Relaxed structures from a DFT study of MoO2(acac)2 adsorbed on Mo(110) precovered with 9.1 H per nm²

They can include metastable forms and reference structures, such as a clean host or a free molecule. Learned potentials proposed many of the starting structures, and made any amorphous part.

A slab (C10H30Mo101O6), relaxed in rev-vdW-DF2 with the first 50 atoms held:
147
Lattice="13.6343 0 0 -4.5448 12.8545 0 0 0 25" pbc="T T F"
Mo 0 0 6
Mo 2.727 0 6
Mo 5.454 0 6
Mo 8.181 0 6
Mo 10.907 0 6
Mo -0.909 2.571 6
Mo 1.818 2.571 6
Mo 4.545 2.571 6
Mo 7.272 2.571 6
Mo 9.998 2.571 6
Mo -1.818 5.142 6
Mo 0.909 5.142 6
Mo 3.636 5.142 6
Mo 6.363 5.142 6
Mo 9.089 5.142 6
Mo -2.727 7.713 6
Mo 0 7.713 6
Mo 2.727 7.713 6
Mo 5.454 7.713 6
Mo 8.181 7.713 6
Mo -3.636 10.284 6
Mo -0.909 10.284 6
Mo 1.818 10.284 6
Mo 4.545 10.284 6
Mo 7.272 10.284 6
Mo 0.909 1.286 8.226
Mo 3.636 1.286 8.226
Mo 6.363 1.286 8.226
Mo 9.089 1.286 8.226
Mo 11.816 1.286 8.226
Mo 0 3.856 8.226
Mo 2.727 3.856 8.226
Mo 5.454 3.856 8.226
Mo 8.181 3.856 8.226
Mo 10.907 3.856 8.226
Mo -0.909 6.427 8.226
Mo 1.818 6.427 8.226
Mo 4.545 6.427 8.226
Mo 7.272 6.427 8.226
Mo 9.999 6.427 8.226
Mo -1.818 8.998 8.226
Mo 0.909 8.998 8.226
Mo 3.636 8.998 8.226
Mo 6.363 8.998 8.226
Mo 9.089 8.998 8.226
Mo -2.727 11.569 8.226
Mo 0 11.569 8.226
Mo 2.727 11.569 8.226
Mo 5.454 11.569 8.226
Mo 8.181 11.569 8.226
Mo 2.737 0.018 10.434
Mo -0.894 2.553 10.441
Mo 4.547 2.58 10.443
Mo 9.993 2.566 10.447
Mo 11.801 5.12 10.426
Mo -2.711 7.676 10.447
Mo -0.904 10.31 10.448
Mo 1.833 10.272 10.449
Mo 9.997 10.271 10.432
Mo 9.091 12.84 10.45
Mo 3.643 12.853 10.448
Mo 5.451 0.009 10.468
Mo 1.84 2.566 10.456
Mo 7.267 2.562 10.455
Mo 0.9 5.149 10.474
Mo 3.655 5.141 10.453
Mo 6.368 5.14 10.456
Mo 9.075 5.135 10.452
Mo 0.005 7.706 10.479
Mo 2.734 7.714 10.46
Mo 5.47 7.709 10.458
Mo 8.192 7.686 10.455
Mo 4.554 10.282 10.456
Mo 7.285 10.268 10.467
Mo 6.362 12.852 10.452
Mo 10.903 3.841 12.54
Mo -1.759 9.017 12.542
Mo 0.899 1.33 12.609
Mo 6.378 1.293 12.594
Mo 9.078 1.283 12.624
Mo 2.765 3.791 12.631
Mo 5.475 3.805 12.629
Mo 8.26 3.83 12.619
Mo 1.887 6.396 12.613
Mo 4.594 6.371 12.645
Mo 3.668 8.978 12.646
Mo 6.429 8.956 12.638
Mo 0.046 11.532 12.613
Mo 5.494 11.547 12.644
Mo -2.729 11.618 12.639
Mo 3.634 1.233 12.715
Mo 11.808 1.286 12.653
Mo -0.003 3.861 12.668
Mo 7.377 6.412 12.662
Mo 10.11 6.511 12.723
Mo 0.934 8.947 12.681
Mo 9.211 9.012 12.663
Mo 2.724 11.565 12.653
Mo 8.193 11.585 12.655
Mo -0.885 6.381 12.777
H 7.633 0.381 13.727
H 10.362 0.379 13.733
H 13.126 0.427 13.741
H 12.149 2.988 13.726
H 0.438 5.393 13.737
H 3.147 5.473 13.725
H 5.924 5.465 13.703
H 8.683 5.497 13.732
H 2.252 8.062 13.738
H 4.961 8.066 13.714
H 4.024 10.645 13.719
H 6.739 10.615 13.745
H 1.354 10.701 13.739
H 5.13 2.17 13.779
H 1.283 2.93 13.758
H 7.683 8.062 13.761
O 9.548 10.585 13.921
O -1.237 12.374 13.96
O -0.659 8.775 14.322
C -0.726 7.392 14.718
Mo -1.985 10.445 14.818
C -2.118 6.851 14.862
H 11.513 5.822 15.247
C 10.554 7.656 15.575
H 1.222 7.448 15.661
O -2.94 8.918 15.79
C 0.195 7.124 15.884
O -2.979 11.855 15.917
O -0.357 10.748 16.021
H 0.212 6.049 16.116
H 9.309 5.951 16.069
H 8.495 7.544 16.175
H 0.781 1.518 16.286
C 9.438 7.004 16.344
H 1.934 12.138 16.376
C -0.131 11.8 16.736
C -2.435 12.752 16.674
H -0.157 7.674 16.776
C -1.084 12.784 17.041
C 1.159 0.955 17.156
C 1.278 11.915 17.235
H 9.671 7.077 17.419
H 0.287 0.48 17.63
H 1.61 10.952 17.649
H 3.787 0.758 17.667
H 1.631 1.65 17.86
H 1.394 12.705 17.985

A slab (C10H30Mo101O6), relaxed in rev-vdW-DF2 with the first 50 atoms held:
147
Lattice="13.6343 0 0 -4.5448 12.8545 0 0 0 25" pbc="T T F"
Mo 0 0 6
Mo 2.727 0 6
Mo 5.454 0 6
Mo 8.181 0 6
Mo 10.907 0 6
Mo -0.909 2.571 6
Mo 1.818 2.571 6
Mo 4.545 2.571 6
Mo 7.272 2.571 6
Mo 9.998 2.571 6
Mo -1.818 5.142 6
Mo 0.909 5.142 6
Mo 3.636 5.142 6
Mo 6.363 5.142 6
Mo 9.089 5.142 6
Mo -2.727 7.713 6
Mo 0 7.713 6
Mo 2.727 7.713 6
Mo 5.454 7.713 6
Mo 8.181 7.713 6
Mo -3.636 10.284 6
Mo -0.909 10.284 6
Mo 1.818 10.284 6
Mo 4.545 10.284 6
Mo 7.272 10.284 6
Mo 0.909 1.286 8.226
Mo 3.636 1.286 8.226
Mo 6.363 1.286 8.226
Mo 9.089 1.286 8.226
Mo 11.816 1.286 8.226
Mo 0 3.856 8.226
Mo 2.727 3.856 8.226
Mo 5.454 3.856 8.226
Mo 8.181 3.856 8.226
Mo 10.907 3.856 8.226
Mo -0.909 6.427 8.226
Mo 1.818 6.427 8.226
Mo 4.545 6.427 8.226
Mo 7.272 6.427 8.226
Mo 9.999 6.427 8.226
Mo -1.818 8.998 8.226
Mo 0.909 8.998 8.226
Mo 3.636 8.998 8.226
Mo 6.363 8.998 8.226
Mo 9.089 8.998 8.226
Mo -2.727 11.569 8.226
Mo 0 11.569 8.226
Mo 2.727 11.569 8.226
Mo 5.454 11.569 8.226
Mo 8.181 11.569 8.226
Mo 9.994 2.561 10.436
Mo 3.657 5.133 10.436
Mo 6.373 5.137 10.441
Mo 9.11 5.126 10.45
Mo 11.807 5.147 10.441
Mo 0.921 5.164 10.43
Mo 0.008 7.717 10.449
Mo -0.893 10.278 10.442
Mo 4.557 10.264 10.447
Mo 0.912 12.849 10.447
Mo 3.637 12.842 10.443
Mo 6.37 12.826 10.439
Mo 2.724 0.007 10.461
Mo 1.824 2.579 10.459
Mo 4.545 2.579 10.461
Mo 7.275 2.566 10.454
Mo 12.721 2.57 10.471
Mo -2.71 7.701 10.475
Mo 2.74 7.709 10.46
Mo 5.462 7.711 10.46
Mo 8.2 7.701 10.459
Mo 1.832 10.272 10.452
Mo 7.292 10.27 10.454
Mo 9.997 10.279 10.461
Mo 9.089 12.851 10.478
Mo -0.009 3.912 12.543
Mo 1.898 6.425 12.545
Mo 3.69 1.209 12.63
Mo 9.122 1.215 12.639
Mo 6.409 1.263 12.645
Mo 11.778 1.276 12.597
Mo 8.193 3.808 12.583
Mo 4.582 6.388 12.62
Mo 7.34 6.374 12.608
Mo -1.77 8.982 12.596
Mo 6.43 8.987 12.633
Mo -2.623 11.525 12.607
Mo 0.048 11.533 12.612
Mo 2.777 11.527 12.641
Mo 5.52 11.486 12.597
Mo 2.738 3.832 12.663
Mo 5.452 3.832 12.657
Mo 10.037 6.338 12.651
Mo 0.962 8.997 12.66
Mo 3.708 8.956 12.67
Mo 9.139 8.992 12.672
Mo 8.25 11.586 12.703
Mo 0.923 1.283 12.777
Mo 10.9 3.862 12.759
Mo -0.855 6.342 12.757
H 2.278 0.305 13.731
H 4.966 0.343 13.729
H 7.663 0.334 13.744
H 10.346 0.276 13.738
H 9.351 2.83 13.703
H 4.045 2.912 13.722
H 6.749 2.937 13.729
H 5.85 5.49 13.738
H 4.995 8.046 13.727
H 10.454 8.048 13.695
H 2.255 8.058 13.725
H 7.716 8.076 13.743
H -0.45 8.154 13.699
H 4.066 10.623 13.736
H 9.554 10.631 13.75
H 1.309 10.651 13.758
O 1.25 3.097 13.907
O 12.988 0.432 13.973
Mo -0.528 2.435 14.823
O 11.321 3.759 14.762
C 11.202 5.15 14.781
C -1.18 5.898 15.041
H -1.344 6.948 15.31
H 9.14 4.971 15.464
H 9.797 6.63 15.583
C 10.039 5.561 15.683
C -0.113 5.311 15.776
O 0.891 1.414 15.902
O 0.016 4.055 16.001
H 1.931 5.873 16.049
O 11.732 1.642 16.119
H 0.786 7.248 16.164
H -2.132 12.069 16.162
C 0.936 6.187 16.401
H 5.383 12.554 16.48
C 0.692 0.371 16.638
H 10.34 5.377 16.732
C 11.853 0.546 16.788
C 8.525 12.747 17.029
C -2.596 12.521 17.056
C 10.565 0.001 17.329
H 2.67 0.395 17.452
H 0.919 6.043 17.493
H 8.499 11.842 17.634
H -2.784 11.736 17.798
H 10.023 0.79 17.869
H 6.175 11.992 17.986

A slab (C10H30Mo101O6), relaxed in rev-vdW-DF2 with the first 50 atoms held:
147
Lattice="13.6343 0 0 -4.5448 12.8545 0 0 0 25" pbc="T T F"
Mo 0 0 6
Mo 2.727 0 6
Mo 5.454 0 6
Mo 8.181 0 6
Mo 10.907 0 6
Mo -0.909 2.571 6
Mo 1.818 2.571 6
Mo 4.545 2.571 6
Mo 7.272 2.571 6
Mo 9.998 2.571 6
Mo -1.818 5.142 6
Mo 0.909 5.142 6
Mo 3.636 5.142 6
Mo 6.363 5.142 6
Mo 9.089 5.142 6
Mo -2.727 7.713 6
Mo 0 7.713 6
Mo 2.727 7.713 6
Mo 5.454 7.713 6
Mo 8.181 7.713 6
Mo -3.636 10.284 6
Mo -0.909 10.284 6
Mo 1.818 10.284 6
Mo 4.545 10.284 6
Mo 7.272 10.284 6
Mo 0.909 1.286 8.226
Mo 3.636 1.286 8.226
Mo 6.363 1.286 8.226
Mo 9.089 1.286 8.226
Mo 11.816 1.286 8.226
Mo 0 3.856 8.226
Mo 2.727 3.856 8.226
Mo 5.454 3.856 8.226
Mo 8.181 3.856 8.226
Mo 10.907 3.856 8.226
Mo -0.909 6.427 8.226
Mo 1.818 6.427 8.226
Mo 4.545 6.427 8.226
Mo 7.272 6.427 8.226
Mo 9.999 6.427 8.226
Mo -1.818 8.998 8.226
Mo 0.909 8.998 8.226
Mo 3.636 8.998 8.226
Mo 6.363 8.998 8.226
Mo 9.089 8.998 8.226
Mo -2.727 11.569 8.226
Mo 0 11.569 8.226
Mo 2.727 11.569 8.226
Mo 5.454 11.569 8.226
Mo 8.181 11.569 8.226
Mo 7.278 2.555 10.444
Mo 9.994 2.561 10.429
Mo 3.656 5.13 10.437
Mo -1.822 5.151 10.444
Mo 0.92 5.166 10.438
Mo 0.005 7.721 10.45
Mo -0.897 10.279 10.448
Mo 1.831 10.28 10.449
Mo 0.912 12.845 10.448
Mo 6.367 12.825 10.443
Mo 0 0.002 10.48
Mo 2.715 0.008 10.455
Mo 1.822 2.572 10.46
Mo 4.55 2.571 10.45
Mo 12.721 2.57 10.47
Mo 6.369 5.14 10.456
Mo 9.12 5.125 10.455
Mo -2.701 7.696 10.473
Mo 2.741 7.707 10.46
Mo 5.466 7.706 10.453
Mo 8.2 7.703 10.461
Mo 4.558 10.266 10.452
Mo 7.294 10.27 10.453
Mo 9.991 10.278 10.458
Mo 3.635 12.85 10.452
Mo -0.004 3.912 12.542
Mo 3.693 1.242 12.591
Mo 9.106 1.237 12.612
Mo 6.404 1.271 12.65
Mo 11.747 1.283 12.598
Mo 5.447 3.812 12.62
Mo 8.235 3.775 12.594
Mo 1.879 6.427 12.559
Mo 7.313 6.394 12.61
Mo -1.78 8.968 12.626
Mo 0.982 8.971 12.648
Mo 6.459 8.952 12.648
Mo 9.12 9.001 12.59
Mo -2.658 11.541 12.608
Mo 0.054 11.532 12.641
Mo 5.495 11.495 12.613
Mo 2.772 3.792 12.662
Mo 10.917 3.84 12.75
Mo 10.052 6.347 12.671
Mo 4.608 6.381 12.658
Mo 3.702 8.968 12.655
Mo 2.759 11.522 12.65
Mo 8.291 11.562 12.703
Mo 0.91 1.273 12.797
Mo -0.853 6.359 12.773
H 2.295 0.304 13.697
H 7.659 0.336 13.736
H 10.334 0.294 13.723
H 4.963 0.367 13.717
H 6.753 2.923 13.725
H 8.549 5.449 13.677
H 3.13 5.533 13.709
H 5.869 5.472 13.736
H 4.998 8.046 13.734
H 2.258 8.075 13.732
H 10.411 8.068 13.696
H -0.456 8.165 13.716
H -1.42 10.634 13.725
H 4.046 10.626 13.743
H 6.778 10.626 13.74
H 1.301 10.653 13.774
O 1.264 3.073 13.904
O 12.975 0.418 13.959
O 11.316 3.757 14.743
Mo -0.528 2.412 14.814
C 11.241 5.158 14.797
C -1.112 5.868 15.043
H -1.254 6.921 15.316
H 9.236 4.977 15.64
H 9.906 6.631 15.725
C -0.069 5.263 15.794
C 10.152 5.561 15.79
O 0.883 1.37 15.887
O 0.027 4.005 16.019
O 11.725 1.618 16.1
H 1.982 5.761 16.135
H 0.881 7.176 16.17
H -2.147 12.02 16.154
C 0.986 6.117 16.438
H 5.392 12.479 16.41
C 0.675 0.326 16.617
C 11.836 0.513 16.755
H 10.538 5.354 16.805
C -2.619 12.47 17.045
C 8.503 12.705 16.997
C 5.995 12.815 17.271
H 2.644 0.34 17.453
H 0.919 6.003 17.532
H 8.468 11.796 17.595
H 9.967 0.754 17.771
H -2.817 11.683 17.781
H 6.143 11.97 17.954

A slab (C10H30Mo101O6), relaxed in rev-vdW-DF2 with the first 50 atoms held:
147
Lattice="13.6343 0 0 -4.5448 12.8545 0 0 0 25" pbc="T T F"
Mo 0 0 6
Mo 2.727 0 6
Mo 5.454 0 6
Mo 8.181 0 6
Mo 10.907 0 6
Mo -0.909 2.571 6
Mo 1.818 2.571 6
Mo 4.545 2.571 6
Mo 7.272 2.571 6
Mo 9.998 2.571 6
Mo -1.818 5.142 6
Mo 0.909 5.142 6
Mo 3.636 5.142 6
Mo 6.363 5.142 6
Mo 9.089 5.142 6
Mo -2.727 7.713 6
Mo 0 7.713 6
Mo 2.727 7.713 6
Mo 5.454 7.713 6
Mo 8.181 7.713 6
Mo -3.636 10.284 6
Mo -0.909 10.284 6
Mo 1.818 10.284 6
Mo 4.545 10.284 6
Mo 7.272 10.284 6
Mo 0.909 1.286 8.226
Mo 3.636 1.286 8.226
Mo 6.363 1.286 8.226
Mo 9.089 1.286 8.226
Mo 11.816 1.286 8.226
Mo 0 3.856 8.226
Mo 2.727 3.856 8.226
Mo 5.454 3.856 8.226
Mo 8.181 3.856 8.226
Mo 10.907 3.856 8.226
Mo -0.909 6.427 8.226
Mo 1.818 6.427 8.226
Mo 4.545 6.427 8.226
Mo 7.272 6.427 8.226
Mo 9.999 6.427 8.226
Mo -1.818 8.998 8.226
Mo 0.909 8.998 8.226
Mo 3.636 8.998 8.226
Mo 6.363 8.998 8.226
Mo 9.089 8.998 8.226
Mo -2.727 11.569 8.226
Mo 0 11.569 8.226
Mo 2.727 11.569 8.226
Mo 5.454 11.569 8.226
Mo 8.181 11.569 8.226
Mo 4.547 2.577 10.448
Mo 7.279 2.56 10.447
Mo 9.991 2.564 10.444
Mo 3.653 5.127 10.433
Mo 6.364 5.145 10.445
Mo 11.813 5.147 10.446
Mo 0.92 5.165 10.441
Mo -0.895 10.278 10.446
Mo 0.917 12.848 10.445
Mo 3.636 12.842 10.449
Mo 6.366 12.828 10.446
Mo 0.003 0.002 10.477
Mo 2.717 0.007 10.454
Mo 1.821 2.569 10.46
Mo 12.721 2.569 10.471
Mo 9.113 5.123 10.459
Mo -2.702 7.692 10.472
Mo 0.006 7.719 10.453
Mo 2.744 7.705 10.463
Mo 5.467 7.709 10.45
Mo 8.194 7.705 10.461
Mo 1.831 10.276 10.451
Mo 4.561 10.264 10.452
Mo 7.295 10.273 10.453
Mo 9.994 10.278 10.457
Mo 0.001 3.905 12.544
Mo 3.686 1.23 12.592
Mo 9.122 1.231 12.642
Mo 6.389 1.271 12.639
Mo 11.77 1.271 12.599
Mo 5.434 3.831 12.586
Mo 8.182 3.81 12.62
Mo 1.888 6.429 12.561
Mo 4.631 6.365 12.646
Mo 7.293 6.415 12.584
Mo -1.778 8.967 12.627
Mo 9.123 9.013 12.596
Mo -2.651 11.543 12.605
Mo 0.056 11.525 12.645
Mo 2.77 11.529 12.64
Mo 5.502 11.497 12.614
Mo 2.778 3.79 12.667
Mo 10.046 6.354 12.667
Mo 6.463 8.947 12.661
Mo 0.985 8.979 12.654
Mo 3.707 8.964 12.655
Mo 8.295 11.557 12.702
Mo 0.919 1.282 12.798
Mo 10.925 3.86 12.769
Mo -0.854 6.35 12.764
H 2.29 0.309 13.711
H 7.651 0.347 13.732
H 10.343 0.283 13.737
H 4.956 0.356 13.717
H 9.335 2.839 13.734
H 6.71 2.947 13.715
H 3.145 5.524 13.71
H 8.514 5.472 13.679
H 5.01 8.032 13.741
H -0.45 8.141 13.7
H 2.258 8.076 13.738
H 10.415 8.081 13.701
H -1.416 10.627 13.724
H 4.054 10.627 13.736
H 6.786 10.623 13.745
H 1.309 10.652 13.773
O 1.277 3.077 13.908
O 12.994 0.415 13.965
Mo -0.502 2.409 14.826
O 11.375 3.75 14.768
C 11.277 5.14 14.823
C -1.084 5.867 15.046
H -1.23 6.919 15.318
H 9.272 4.941 15.652
H 9.915 6.607 15.713
C -0.032 5.266 15.792
C 10.176 5.543 15.801
O 0.908 1.367 15.898
O 0.069 4.01 16.022
O 11.752 1.611 16.113
H 2.018 5.769 16.13
H 0.915 7.183 16.151
H -2.113 12.026 16.154
C 1.021 6.127 16.429
H 5.415 12.479 16.421
C 0.702 0.318 16.624
C 11.863 0.504 16.765
H 10.558 5.363 16.823
C -2.591 12.463 17.047
C 8.531 12.695 17.002
C 6.023 12.806 17.282
H 2.668 0.332 17.467
H 0.952 6.024 17.523
H 8.497 11.783 17.596
H 10.001 0.743 17.791
H -2.789 11.667 17.774
H 6.171 11.956 17.958
